Relaxed structures from a DFT study of Si on Mo's site in a stack of monoclinic HfO2(010) between Mo(110) electrodes with 5.6 more O per nm²

They can include metastable forms and reference structures, such as a clean host or a free molecule. Learned potentials proposed many of the starting structures, and made any amorphous part.

A periodic cell (Hf56Mo74O124Si), relaxed in r2SCAN:
255
Lattice="10.59 0 0 -1.6816 10.0883 0 -0.1836 -0.7258 30.254" pbc="T T T"
Mo 4.971 2.461 0.042
Mo 7.867 5.614 0.005
Mo 8.116 8.312 0.042
Mo 7.552 0.461 0.091
Mo 7.628 3.056 0.087
Mo -0.206 3.805 0.111
Mo -0.069 6.424 0.066
Mo 0.196 9.086 0.104
Mo 0.754 0.008 2.143
Mo 6.171 1.356 2.141
Mo 3.747 3.402 2.13
Mo 3.987 6.086 2.111
Mo 4.222 8.75 2.093
Mo 6.982 9.462 2.144
Mo 3.476 0.694 2.15
Mo 8.944 2.067 2.222
Mo 1.015 2.679 2.173
Mo 6.433 4.077 2.241
Mo 9.13 4.739 2.239
Mo 1.288 5.407 2.207
Mo 6.659 6.744 2.192
Mo -1.19 7.378 2.207
Mo 1.522 8.067 2.196
Mo 7.404 0.362 4.345
Mo 2.785 7.082 4.349
Mo 3.042 9.777 4.343
Mo 10.119 1.026 4.399
Mo 2.251 1.702 4.358
Mo 4.928 2.367 4.366
Mo 7.671 3.058 4.393
Mo -0.192 3.717 4.426
Mo 2.506 4.404 4.399
Mo 5.203 5.067 4.403
Mo 7.938 5.743 4.442
Mo 0.042 6.39 4.415
Mo 5.487 7.757 4.372
Mo 8.18 8.419 4.418
Mo 0.297 9.093 4.364
Mo 6.206 1.366 6.515
Mo 6.412 4.035 6.547
Mo 1.597 8.031 6.477
Mo 4.255 8.763 6.548
Mo 0.739 0.03 6.574
Mo 3.465 0.677 6.574
Mo 8.887 2.023 6.559
Mo 1.029 2.714 6.639
Mo 3.732 3.38 6.635
Mo 9.181 4.746 6.643
Mo 1.307 5.399 6.639
Mo 6.979 9.421 6.623
Mo 4.018 6.08 6.653
Mo 6.7 6.732 6.668
Mo -1.157 7.442 6.69
Si 0.42 9.061 8.394
Mo 3.03 9.768 8.569
Mo 7.342 0.396 8.711
Mo 5.005 2.365 8.701
Mo 7.696 2.998 8.729
Mo -0.202 3.682 8.722
Mo 7.874 5.625 8.717
Mo 10.174 1.031 8.759
Mo 5.24 5.06 8.844
Mo 2.804 7.203 8.827
Mo 2.312 1.527 8.906
Mo 2.493 4.283 8.862
Mo 0.256 6.526 8.899
Mo 5.509 7.911 8.87
Mo 8.033 8.496 8.923
O 3.564 5.534 10.078
O 9.069 6.714 10.075
O 0.74 4.854 10.184
O 10.11 -0.176 10.408
O -0.137 2.422 10.453
O 2.481 2.914 10.501
O 4.036 7.991 10.54
O 6.52 5.243 10.611
O 1.306 7.402 10.642
O 6.73 7.878 10.575
O 5.097 2.682 10.709
O 7.849 2.906 10.71
O 7.249 0.306 10.803
O 2.114 0.403 10.788
Hf 8.952 1.304 11.459
Hf 3.661 1.529 11.588
Hf 7.862 6.476 11.683
Hf 2.829 6.568 11.724
Hf 0.962 3.543 11.868
Hf 0.295 8.842 11.912
Hf 6.379 3.584 11.992
Hf 5.441 8.789 12.011
O 2.632 4.768 12.592
O 2.043 9.754 12.552
O 8.006 4.782 12.724
O 8.813 -0.273 12.794
O -1.237 7.47 12.825
O -0.376 2.294 13.008
O 2.281 2.305 13.061
O 4.076 7.404 13.096
O 4.904 2.328 13.155
O 7.569 2.286 13.174
O 1.447 7.414 13.194
O 6.688 7.364 13.156
O 0.075 4.784 13.315
O 5.346 4.827 13.372
O 1.035 -0.267 13.464
O 6.23 -0.246 13.522
Hf 3.665 3.75 14.1
Hf 8.993 3.669 14.111
Hf 8.177 8.773 14.126
Hf 2.851 8.788 14.209
Hf 0.141 6.453 14.532
Hf 0.995 1.45 14.573
Hf 6.275 1.473 14.615
Hf 5.435 6.476 14.606
O 9 5.434 15.203
O 3.684 5.458 15.229
O 4.505 0.423 15.266
O 9.875 0.398 15.258
O 2.406 2.844 15.588
O 7.715 2.845 15.647
O -1.045 7.857 15.641
O 6.892 7.884 15.628
O -0.234 2.853 15.67
O 5.041 2.876 15.727
O 1.585 7.893 15.671
O 4.226 7.886 15.711
O 1.056 5.434 16.018
O 1.885 0.412 16.088
O 7.19 0.401 16.101
O 6.353 5.431 16.066
Hf 8.935 1.445 16.729
Hf 3.621 1.474 16.749
Hf 2.79 6.5 16.742
Hf 8.106 6.484 16.708
Hf 1.046 3.708 17.149
Hf 0.218 8.745 17.15
Hf 6.349 3.698 17.175
Hf 5.524 8.747 17.172
O 3.632 -0.285 17.838
O 8.941 -0.293 17.831
O 2.789 4.749 17.812
O 8.098 4.752 17.815
O -0.37 2.314 18.193
O 4.92 2.306 18.227
O -1.209 7.362 18.177
O 4.08 7.355 18.214
O 2.263 2.326 18.279
O 7.571 2.31 18.29
O 6.735 7.348 18.281
O 1.434 7.351 18.289
O 0.148 4.755 18.644
O 0.998 -0.302 18.67
O 6.291 -0.306 18.678
O 5.439 4.752 18.665
Hf 3.699 3.711 19.323
Hf 8.996 3.704 19.309
Hf 2.857 8.747 19.318
Hf 8.161 8.739 19.312
Hf 0.99 1.431 19.749
Hf 6.29 1.437 19.758
Hf 0.153 6.481 19.754
Hf 5.441 6.493 19.751
O 4.549 0.384 20.43
O 9.842 0.389 20.411
O 3.694 5.443 20.41
O 8.991 5.445 20.395
O 2.424 2.819 20.797
O 7.715 2.832 20.785
O 1.578 7.878 20.796
O 6.869 7.884 20.788
O -0.229 2.832 20.858
O 5.063 2.83 20.87
O -1.069 7.871 20.868
O 4.221 7.868 20.896
O 1.058 5.428 21.243
O 6.345 5.441 21.241
O 1.898 0.389 21.259
O 7.198 0.389 21.254
Hf 3.638 1.428 21.909
Hf 8.937 1.443 21.901
Hf 2.793 6.488 21.921
Hf 8.084 6.492 21.896
Hf 1.063 3.671 22.332
Hf 6.35 3.698 22.322
Hf 0.222 8.731 22.341
Hf 5.501 8.737 22.351
O 3.631 -0.295 23.046
O 8.931 -0.289 23.023
O 2.8 4.737 22.997
O 8.093 4.748 22.967
O -0.355 2.279 23.373
O 4.92 2.291 23.374
O 7.57 2.304 23.421
O 1.427 7.34 23.431
O 6.717 7.343 23.437
O -1.217 7.356 23.383
O 4.064 7.351 23.432
O 2.28 2.294 23.48
O 6.254 -0.298 23.823
O 0.156 4.733 23.806
O 5.439 4.732 23.826
O 1.021 -0.307 23.857
Hf 3.694 3.682 24.48
Hf 8.997 3.698 24.451
Hf 2.866 8.766 24.532
Hf 8.179 8.756 24.472
Hf 6.267 1.452 24.907
Hf 0.161 6.442 24.904
Hf 5.452 6.453 24.934
Hf 1.026 1.401 24.987
O 3.726 5.364 25.63
O 9.004 5.427 25.566
O 9.952 0.317 25.693
O 4.608 0.362 25.736
O 7.677 2.873 25.889
O 1.596 7.801 25.917
O 6.928 7.866 25.909
O -0.274 2.813 25.977
O 5.072 2.826 26.008
O 2.374 2.875 25.995
O -1.026 7.852 26.084
O 4.249 7.774 26.18
O 7.294 0.335 26.256
O 1.024 5.409 26.433
O 6.394 5.47 26.413
O 2.084 0.358 26.469
Hf 8.874 1.515 27.034
Hf 3.68 1.661 27.149
Hf 2.781 6.36 27.122
Hf 8.155 6.495 27.119
Hf 0.297 8.649 27.424
Hf 5.68 8.757 27.366
Hf 6.413 3.734 27.512
Hf 0.872 3.608 27.57
O 8.074 4.823 28.223
O 7.384 2.175 28.316
O 8.698 -0.101 28.387
O 1.96 7.786 28.442
O -0.461 2.228 28.477
O 2.161 2.329 28.508
O 4.72 3.04 28.501
O 2.146 4.924 28.528
O 6.796 7.372 28.476
O -0.897 7.194 28.648
O 3.933 0.46 28.831
O 4.213 6.046 28.825
O 1.097 -0.292 28.926
O 4.489 8.766 29.02
Mo 9.918 0.35 30.074
Mo 2.113 0.993 30.199
Mo 2.165 3.636 30.222
Mo 5.003 4.433 30.171
Mo 2.478 6.321 30.163
Mo 5.399 7.046 30.163
Mo 2.661 8.972 30.178

A periodic cell (Hf56Mo74O124Si), relaxed in r2SCAN:
255
Lattice="10.59 0 0 -1.6816 10.0883 0 -0.1836 -0.7258 30.254" pbc="T T T"
Mo 4.987 2.467 0.044
Mo 7.877 5.626 0.009
Mo 7.571 0.472 0.096
Mo 7.642 3.065 0.09
Mo -0.189 3.816 0.116
Mo -0.056 6.432 0.059
Mo 8.128 8.326 0.055
Mo 0.202 9.089 0.105
Mo 6.19 1.364 2.142
Mo 3.764 3.412 2.13
Mo 4.01 6.096 2.111
Mo 4.241 8.765 2.108
Mo 7.003 9.472 2.149
Mo 0.78 0.022 2.154
Mo 3.495 0.702 2.157
Mo 8.969 2.078 2.23
Mo 1.032 2.691 2.178
Mo 6.457 4.081 2.242
Mo 9.141 4.754 2.236
Mo 1.304 5.421 2.215
Mo 6.674 6.76 2.207
Mo -1.172 7.396 2.216
Mo 1.538 8.077 2.19
Mo 3.055 9.792 4.338
Mo 7.432 0.386 4.386
Mo 10.129 1.038 4.403
Mo 2.273 1.73 4.37
Mo 4.956 2.388 4.375
Mo 7.676 3.077 4.382
Mo -0.184 3.739 4.437
Mo 2.531 4.428 4.385
Mo 5.204 5.079 4.407
Mo 7.944 5.758 4.44
Mo 0.054 6.411 4.415
Mo 2.803 7.104 4.364
Mo 5.504 7.775 4.383
Mo 8.203 8.444 4.418
Mo 0.307 9.115 4.375
Mo 6.218 1.365 6.514
Mo 1.625 8.048 6.463
Mo 0.77 0.04 6.611
Mo 3.51 0.702 6.573
Mo 8.925 2.063 6.611
Mo 1.081 2.728 6.55
Mo 6.409 4.061 6.571
Mo 9.181 4.765 6.612
Mo 6.699 6.753 6.628
Mo 4.287 8.784 6.59
Mo 6.98 9.43 6.633
Mo 3.729 3.392 6.662
Mo 1.289 5.411 6.667
Mo 4.002 6.098 6.654
Mo -1.169 7.443 6.72
Si 0.574 9.111 8.378
Mo 3.086 9.808 8.621
Mo 10.203 1.3 8.679
Mo 4.997 2.341 8.748
Mo 7.572 2.935 8.691
Mo 7.848 5.598 8.748
Mo 7.408 0.398 8.826
Mo 2.422 4.282 8.817
Mo 5.248 5.092 8.848
Mo 2.259 1.586 8.881
Mo -0.249 3.915 8.851
Mo 2.633 7.247 8.883
Mo 5.47 7.769 8.856
Mo 8 8.408 8.943
Mo 0.034 6.608 8.971
O 9.334 0.089 9.982
O 3.506 5.497 10.038
O 9.433 5.393 10.185
O -0.264 2.551 10.53
O 2.362 2.92 10.497
O 4.033 7.935 10.507
O -1.185 7.98 10.511
O 6.544 5.285 10.587
O 1.326 7.165 10.641
O 6.736 7.87 10.575
O 4.97 2.802 10.701
O 7.74 2.933 10.681
O 1.958 0.399 10.828
O 7.021 0.37 10.921
Hf 8.8 1.418 11.542
Hf 8.079 6.508 11.525
Hf 3.609 1.471 11.564
Hf 2.876 6.488 11.746
Hf 0.215 8.733 11.872
Hf 0.96 3.433 11.967
Hf 6.336 3.659 11.98
Hf 5.45 8.758 11.988
O 2.098 9.702 12.444
O 2.619 4.699 12.597
O 8.871 -0.302 12.691
O 7.99 4.814 12.718
O -1.198 7.342 13.004
O -0.414 2.248 13.052
O 2.251 2.234 13.079
O 4.883 2.31 13.13
O 7.54 2.305 13.15
O 6.746 7.323 13.114
O 4.107 7.395 13.082
O 1.474 7.37 13.169
O 0.08 4.753 13.323
O 5.305 4.832 13.359
O -0.651 9.757 13.454
O 6.287 -0.293 13.575
Hf 3.665 3.713 14.123
Hf 8.966 3.715 14.11
Hf 8.154 8.714 14.105
Hf 2.846 8.786 14.162
Hf 0.139 6.468 14.532
Hf 0.961 1.377 14.597
Hf 6.256 1.456 14.598
Hf 5.457 6.486 14.577
O 4.463 0.424 15.216
O 9.832 0.358 15.239
O 3.691 5.442 15.219
O 9.02 5.412 15.247
O 2.389 2.811 15.587
O 7.697 2.834 15.629
O 1.572 7.881 15.646
O 6.875 7.872 15.62
O -0.247 2.816 15.681
O 5.026 2.861 15.719
O -1.064 7.848 15.679
O 4.217 7.872 15.698
O 1.061 5.414 16.024
O 6.358 5.415 16.045
O 1.863 0.385 16.111
O 7.151 0.409 16.123
Hf 8.92 1.435 16.721
Hf 3.612 1.452 16.747
Hf 2.789 6.481 16.719
Hf 8.097 6.475 16.718
Hf 1.038 3.692 17.141
Hf 6.343 3.688 17.166
Hf 0.211 8.714 17.159
Hf 5.508 8.737 17.163
O 3.642 -0.307 17.823
O 8.937 -0.308 17.819
O 2.791 4.731 17.804
O 8.084 4.742 17.823
O -0.381 2.296 18.199
O 4.914 2.293 18.219
O -1.217 7.342 18.199
O 4.074 7.343 18.207
O 2.259 2.308 18.277
O 7.564 2.301 18.285
O 1.43 7.334 18.287
O 6.726 7.338 18.277
O 0.145 4.738 18.647
O 1 -0.321 18.679
O 6.293 -0.325 18.688
O 5.434 4.741 18.66
Hf 3.693 3.7 19.314
Hf 8.991 3.691 19.307
Hf 2.854 8.732 19.314
Hf 8.152 8.732 19.31
Hf 0.984 1.421 19.746
Hf 5.435 6.482 19.745
Hf 6.285 1.425 19.753
Hf 0.148 6.466 19.755
O 4.54 0.374 20.423
O 9.834 0.381 20.41
O 3.689 5.433 20.407
O 8.99 5.431 20.401
O 2.42 2.811 20.795
O 7.711 2.821 20.784
O 1.574 7.868 20.796
O 6.864 7.875 20.788
O -0.232 2.821 20.865
O 5.061 2.819 20.868
O -1.073 7.861 20.875
O 4.218 7.857 20.896
O 1.057 5.419 21.249
O 6.343 5.433 21.24
O 1.892 0.384 21.264
O 7.191 0.383 21.259
Hf 3.637 1.421 21.904
Hf 8.935 1.436 21.901
Hf 2.791 6.479 21.919
Hf 8.083 6.485 21.895
Hf 1.063 3.662 22.331
Hf 6.349 3.69 22.318
Hf 0.221 8.723 22.339
Hf 5.5 8.729 22.348
O 3.634 -0.301 23.044
O 8.932 -0.296 23.022
O 2.802 4.73 22.997
O 8.092 4.742 22.97
O -0.356 2.273 23.38
O 4.92 2.285 23.374
O 7.571 2.298 23.423
O -1.216 7.35 23.388
O 1.428 7.336 23.434
O 4.064 7.346 23.434
O 6.718 7.338 23.439
O 2.281 2.288 23.483
O 6.259 -0.305 23.829
O 0.159 4.726 23.811
O 5.442 4.727 23.829
O 1.025 -0.312 23.862
Hf 3.697 3.678 24.478
Hf 8.998 3.696 24.451
Hf 2.868 8.764 24.529
Hf 8.181 8.753 24.471
Hf 6.27 1.448 24.908
Hf 0.164 6.437 24.905
Hf 5.454 6.449 24.933
Hf 1.029 1.398 24.988
O 3.729 5.36 25.632
O 9.007 5.425 25.57
O 9.953 0.316 25.695
O 4.61 0.36 25.738
O 7.682 2.871 25.892
O 1.603 7.799 25.921
O 6.934 7.865 25.913
O -0.269 2.812 25.987
O 5.078 2.824 26.011
O 2.379 2.874 25.998
O -1.02 7.851 26.088
O 4.256 7.771 26.187
O 7.296 0.337 26.266
O 1.028 5.409 26.44
O 6.399 5.473 26.418
O 2.09 0.358 26.473
Hf 8.882 1.514 27.037
Hf 3.686 1.663 27.148
Hf 2.789 6.361 27.122
Hf 8.162 6.497 27.12
Hf 0.306 8.646 27.423
Hf 5.688 8.755 27.368
Hf 6.422 3.735 27.509
Hf 0.878 3.608 27.576
O 8.083 4.826 28.227
O 7.396 2.182 28.325
O 8.707 -0.099 28.391
O -0.449 2.219 28.489
O 2.171 2.332 28.516
O 4.733 3.046 28.506
O 2.161 4.924 28.531
O 6.808 7.378 28.485
O 1.974 7.789 28.451
O -0.883 7.193 28.649
O 3.945 0.469 28.839
O 4.227 6.052 28.828
O 1.111 -0.289 28.925
O 4.502 8.775 29.029
Mo 9.936 0.364 30.07
Mo 2.133 0.99 30.199
Mo 2.187 3.642 30.225
Mo 5.019 4.448 30.171
Mo 2.488 6.326 30.162
Mo 5.406 7.056 30.168
Mo 2.678 8.982 30.183

A periodic cell (Hf56Mo75O124), relaxed in r2SCAN:
255
Lattice="10.59 0 0 -1.6816 10.0883 0 -0.1836 -0.7258 30.254" pbc="T T T"
Mo 7.931 5.59 0.002
Mo 8.187 8.303 0.046
Mo 7.615 0.457 0.105
Mo 5.026 2.453 0.052
Mo 7.694 3.046 0.087
Mo -0.152 3.768 0.124
Mo 0 6.409 0.094
Mo 0.275 9.064 0.105
Mo 0.833 -0.012 2.15
Mo 3.818 3.388 2.14
Mo 4.053 6.073 2.121
Mo 4.295 8.741 2.105
Mo 3.549 0.674 2.182
Mo 6.246 1.34 2.156
Mo 9.027 2.039 2.244
Mo 1.083 2.663 2.175
Mo 6.51 4.061 2.244
Mo 1.356 5.392 2.216
Mo 6.738 6.737 2.188
Mo -1.11 7.364 2.218
Mo 1.597 8.056 2.216
Mo 7.062 9.447 2.155
Mo 9.195 4.716 2.252
Mo 7.498 0.337 4.362
Mo 10.223 0.998 4.435
Mo 2.333 1.663 4.389
Mo 5.036 2.353 4.371
Mo 7.764 3.024 4.415
Mo -0.104 3.688 4.429
Mo 2.587 4.371 4.403
Mo 5.309 5.05 4.386
Mo 8.022 5.707 4.444
Mo 0.127 6.369 4.427
Mo 2.87 7.076 4.372
Mo 5.577 7.738 4.364
Mo 8.281 8.403 4.437
Mo 0.383 9.054 4.421
Mo 3.119 9.759 4.372
Mo 6.307 1.331 6.545
Mo 3.578 0.656 6.57
Mo 9.006 1.997 6.583
Mo 3.839 3.367 6.606
Mo 6.494 4 6.58
Mo 1.384 5.37 6.608
Mo 4.091 6.044 6.603
Mo 1.655 8.059 6.574
Mo 4.359 8.764 6.568
Mo 7.109 9.392 6.627
Mo 0.872 -0.034 6.699
Mo 1.118 2.658 6.673
Mo 9.275 4.709 6.66
Mo 6.822 6.714 6.66
Mo -1.061 7.391 6.702
Mo 7.569 0.407 8.743
Mo 5.043 2.215 8.698
Mo 7.932 5.609 8.72
Mo 2.994 6.998 8.665
Mo 0.632 8.987 8.747
Mo 3.303 9.692 8.732
Mo 2.482 1.652 8.812
Mo 7.818 2.988 8.751
Mo -0.082 3.66 8.753
Mo 5.666 7.799 8.766
Mo 10.245 0.915 8.886
Mo 2.549 4.277 8.889
Mo 5.339 5.08 8.863
Mo 0.267 6.436 8.896
Mo 8.171 8.452 9.044
O 3.62 5.564 10.108
O 9.069 6.68 10.116
O 0.838 4.903 10.287
O 2.296 0.316 10.448
O 3.832 8.187 10.354
O -0.083 2.365 10.487
O 2.526 2.928 10.559
O 6.536 5.215 10.618
O 0.933 7.65 10.577
O 6.701 7.884 10.597
O 5.172 2.651 10.675
O 8.728 9.754 10.705
O 7.263 0.3 10.786
O 7.904 2.918 10.753
Hf 8.942 1.296 11.507
Hf 3.683 1.535 11.522
Hf 2.553 6.633 11.58
Hf 7.801 6.487 11.711
Hf -0.037 8.995 11.846
Hf 0.944 3.559 11.909
Hf 6.363 3.582 12.005
Hf 5.341 8.776 11.966
O 3.453 -0.252 12.584
O 2.541 4.847 12.584
O 8.659 -0.264 12.841
O 7.922 4.809 12.781
O 3.901 7.406 12.921
O -1.379 7.507 12.878
O -0.437 2.315 13.037
O 2.223 2.309 13.049
O 4.848 2.343 13.117
O 1.279 7.434 13.109
O 6.55 7.373 13.142
O 7.521 2.278 13.182
O -0.004 4.798 13.321
O 6.065 -0.229 13.414
O 5.271 4.823 13.351
O 0.86 -0.203 13.484
Hf 3.587 3.77 14.048
Hf 8.929 3.682 14.134
Hf 2.698 8.803 14.099
Hf 8.047 8.801 14.163
Hf 0.054 6.49 14.514
Hf 0.919 1.488 14.596
Hf 6.191 1.454 14.596
Hf 5.333 6.467 14.582
O 4.433 0.41 15.243
O 8.936 5.449 15.219
O 3.6 5.457 15.202
O 9.798 0.423 15.294
O 7.641 2.849 15.65
O 2.344 2.865 15.575
O -1.135 7.882 15.65
O 1.493 7.904 15.616
O 4.138 7.891 15.647
O 6.801 7.886 15.632
O -0.304 2.878 15.686
O 4.979 2.867 15.697
O 6.274 5.441 16.04
O 0.985 5.457 16.006
O 1.823 0.426 16.079
O 7.12 0.391 16.064
Hf 3.563 1.481 16.721
Hf 8.857 1.462 16.746
Hf 2.714 6.522 16.703
Hf 8.034 6.494 16.709
Hf 0.993 3.735 17.143
Hf 5.442 8.743 17.146
Hf 0.149 8.757 17.137
Hf 6.28 3.703 17.153
O 3.57 -0.274 17.823
O 8.853 -0.284 17.835
O 2.735 4.774 17.796
O 8.027 4.761 17.811
O -0.431 2.326 18.197
O 4.861 2.318 18.206
O -1.273 7.371 18.178
O 4.018 7.369 18.182
O 2.207 2.344 18.267
O 7.503 2.323 18.285
O 1.371 7.367 18.265
O 6.668 7.358 18.273
O 0.092 4.77 18.639
O 0.934 -0.287 18.652
O 6.227 -0.293 18.658
O 5.383 4.763 18.651
Hf 3.646 3.724 19.3
Hf 8.942 3.718 19.302
Hf 2.804 8.76 19.296
Hf 8.101 8.753 19.301
Hf 0.945 1.443 19.741
Hf 0.107 6.494 19.748
Hf 5.394 6.497 19.744
Hf 6.24 1.441 19.752
O 4.504 0.392 20.419
O 9.802 0.399 20.406
O 3.649 5.453 20.397
O 8.95 5.457 20.39
O 2.387 2.828 20.788
O 7.678 2.838 20.78
O 1.539 7.885 20.782
O 6.83 7.89 20.783
O -0.267 2.844 20.854
O 5.024 2.84 20.861
O -1.108 7.884 20.864
O 4.182 7.877 20.884
O 7.161 0.396 21.246
O 1.022 5.439 21.238
O 6.308 5.45 21.234
O 1.863 0.4 21.25
Hf 3.608 1.441 21.903
Hf 8.906 1.453 21.897
Hf 2.761 6.498 21.914
Hf 8.053 6.503 21.895
Hf 1.039 3.679 22.322
Hf 6.323 3.704 22.314
Hf 0.196 8.739 22.329
Hf 5.475 8.742 22.34
O 3.612 -0.286 23.037
O 8.909 -0.283 23.016
O 2.783 4.745 22.989
O 8.072 4.754 22.961
O -0.374 2.286 23.367
O 4.903 2.298 23.369
O 7.551 2.313 23.418
O -1.235 7.363 23.379
O 1.407 7.353 23.424
O 4.046 7.359 23.426
O 6.696 7.353 23.434
O 2.262 2.306 23.478
O 6.243 -0.291 23.822
O 0.145 4.74 23.804
O 5.426 4.74 23.828
O 1.008 -0.299 23.852
Hf 8.987 3.707 24.444
Hf 3.685 3.693 24.475
Hf 2.854 8.777 24.52
Hf 8.166 8.765 24.462
Hf 6.266 1.456 24.909
Hf 0.158 6.445 24.903
Hf 5.447 6.459 24.941
Hf 1.025 1.406 24.986
O 3.721 5.372 25.629
O 9 5.435 25.558
O 9.95 0.324 25.686
O 4.607 0.366 25.734
O 7.684 2.875 25.888
O 1.603 7.805 25.913
O 6.935 7.868 25.909
O -0.264 2.825 25.973
O 5.077 2.833 26.009
O 2.382 2.878 26.001
O -1.022 7.857 26.083
O 4.258 7.781 26.19
O 7.296 0.344 26.265
O 1.026 5.419 26.44
O 6.397 5.478 26.421
O 2.086 0.365 26.47
Hf 8.894 1.522 27.036
Hf 2.79 6.374 27.128
Hf 8.169 6.499 27.122
Hf 3.699 1.663 27.154
Hf 0.306 8.65 27.415
Hf 5.703 8.763 27.37
Hf 6.436 3.736 27.51
Hf 0.903 3.607 27.567
O 8.108 4.819 28.211
O 7.416 2.178 28.323
O 8.741 -0.102 28.38
O 1.969 7.801 28.449
O -0.417 2.228 28.467
O 2.198 2.329 28.517
O 4.76 3.027 28.51
O 2.172 4.929 28.529
O 6.832 7.379 28.487
O -0.866 7.199 28.656
O 3.975 0.459 28.84
O 4.25 6.051 28.826
O 1.154 -0.298 28.945
O 4.536 8.765 29.037
Mo 9.966 0.337 30.078
Mo 2.186 0.987 30.203
Mo 2.229 3.633 30.229
Mo 5.062 4.425 30.177
Mo 2.555 6.305 30.175
Mo 5.457 7.031 30.17
Mo 2.714 8.968 30.192
